Relaxed point defects in Ag2SnTe2S (Cmc21)

Each is one defect in a periodic cell, named by the atoms that it adds and removes. Nearby atoms may have rearranged, and its site needn't be the most stable one. Unless it was free, the lattice is the bulk crystal's, which may come from another functional.

One Ag vacancy (Ag23S12Sn12Te24), relaxed in r2SCAN+rVV10:
71
Lattice="13.3506 0 0 0 0 14.1677 -20.0259 -11.2531 -21.2515" pbc="T T T"
Te -8.912 -9.91 -16.903
Te -4.424 -9.908 -16.857
S -13.375 -10.123 -16.757
Sn -13.362 -10.082 -14.19
Ag -8.575 -9.953 -14.176
Ag -4.738 -9.969 -14.131
Te -11.083 -8.841 -13.373
Te -15.616 -8.843 -13.293
S -6.666 -8.603 -13.192
Ag -11.398 -8.823 -10.64
Sn -6.622 -8.68 -10.624
Ag -15.472 -8.954 -10.542
Te -8.917 -9.907 -9.803
Te -2.233 -6.234 -9.786
Te 2.27 -6.194 -9.804
S -13.348 -10.123 -9.66
S -6.687 -6.355 -9.65
Te -4.5 -9.838 -9.41
Sn -13.33 -10.076 -7.088
Ag -8.484 -9.913 -7.073
Sn -6.657 -6.362 -7.089
Ag 1.942 -6.219 -7.065
Ag -1.958 -6.373 -7.02
Te -15.72 -9.043 -6.383
Te -11.04 -8.856 -6.274
Te -8.919 -5.074 -6.285
Te -4.393 -5.072 -6.294
S -6.51 -8.648 -6.131
S -0.03 -4.91 -6.12
Ag -15.322 -8.847 -3.677
Sn -6.659 -8.654 -3.619
Ag -4.678 -5.06 -3.556
Ag -8.609 -5.03 -3.553
Sn 0.018 -4.921 -3.556
Ag -11.415 -8.822 -3.547
Te -2.224 -6.231 -2.736
Te 2.278 -6.189 -2.732
Te 4.429 -2.411 -2.708
Te 8.975 -2.423 -2.735
S -6.655 -6.354 -2.595
S 0.063 -2.621 -2.566
Sn -6.661 -6.303 -0.034
Ag -1.92 -6.226 0.002
Ag 1.96 -6.196 0.005
Sn 0.075 -2.544 0.004
Ag 8.663 -2.45 0.001
Ag 4.598 -2.368 0.068
Te 2.221 -1.049 0.695
Te -4.39 -5.078 0.833
Te -8.925 -5.041 0.811
Te -2.222 -1.31 0.8
S 0.017 -4.872 0.976
S 6.693 -1.152 0.952
Ag 1.928 -1.245 3.408
Sn 0.005 -4.942 3.532
Ag -1.886 -1.289 3.531
Sn 6.683 -1.182 3.505
Ag -4.689 -5.075 3.581
Ag -8.624 -5.031 3.55
Te 4.39 -2.391 4.335
Te 8.96 -2.414 4.343
S 0.055 -2.619 4.508
Sn 0.012 -2.587 7.072
Ag 4.707 -2.427 7.069
Ag 8.63 -2.438 7.073
Te -2.244 -1.322 7.914
Te 2.254 -1.332 7.984
S 6.679 -1.136 8.05
Ag -1.875 -1.286 10.649
Sn 6.695 -1.178 10.619
Ag 1.994 -1.093 10.728
